Relaxed point defects in ScZrN2 (P4/mmm)

Each is one defect in a periodic cell, named by the atoms that it adds and removes. Nearby atoms may have rearranged, and its site needn't be the most stable one. Unless it was free, the lattice is the bulk crystal's, which may come from another functional.

La in place of one Sc atom (LaN34Sc16Zr17), relaxed in r2SCAN:
68
Lattice="3.2126 0 9.0632 6.4252 -6.4252 -4.5316 9.6378 3.2126 0" pbc="T T T"
Zr 11.245 -4.816 -2.266
N 3.213 -3.213 -2.266
N 6.425 -3.207 -2.262
N 9.645 -3.204 -2.259
N 12.847 -3.213 -2.259
Zr 8.031 -1.606 -2.266
Zr 11.243 -1.608 -2.263
Zr 8.047 -4.799 -2.244
Zr 14.443 -1.592 -2.243
N 16.063 -3.214 -2.097
N 8.032 -4.805 -0.001
N 11.252 -4.812 -0.011
Sc 6.427 -3.209 0
Sc 9.641 -3.209 -0.001
Sc 12.849 -3.213 0.001
Sc 16.06 -3.215 0.024
N 4.822 -1.617 -0.002
N 8.034 -1.621 0
N 11.243 -1.622 0.001
N 14.461 -1.613 0.012
La 0 0 0
Sc 3.245 0 -0.003
Sc 6.413 -0.019 0
Sc 9.638 -0.038 0
Sc 12.864 -0.017 0.003
N 7.921 1.49 0.002
N 11.356 1.491 0
N 4.819 1.606 0
Zr 8.018 -4.8 2.243
Zr 11.261 -4.8 2.24
N 6.418 -3.204 2.258
N 9.638 -3.207 2.262
N 12.858 -3.205 2.259
N 16.059 -3.213 2.277
Zr 4.82 -1.607 2.264
Zr 8.032 -1.607 2.265
Zr 11.244 -1.606 2.267
Zr 14.455 -1.605 2.268
N 3.216 0 2.255
N 6.418 -0.008 2.273
N 9.637 -0.006 2.27
N 12.858 -0.009 2.274
Zr 8.014 1.587 2.292
Zr 11.257 1.587 2.288
N 7.92 -4.703 4.532
N 11.355 -4.702 4.53
Sc 6.411 -3.195 4.529
Sc 9.638 -3.174 4.532
Sc 12.863 -3.194 4.532
Sc 16.031 -3.213 4.535
N 4.814 -1.6 4.519
N 8.032 -1.591 4.53
N 11.241 -1.592 4.531
N 14.454 -1.596 4.533
Sc 3.215 0.003 4.507
Sc 6.427 0 4.531
Sc 9.634 -0.004 4.533
Sc 12.849 -0.004 4.532
N 8.023 1.6 4.543
N 11.244 1.593 4.532
N 3.213 0.001 6.628
Zr 4.833 -1.621 6.774
Zr 8.033 -1.605 6.794
N 6.429 0.001 6.791
N 9.63 -0.008 6.791
N 12.85 -0.005 6.794
Zr 8.03 1.603 6.798
Zr 11.228 1.587 6.776
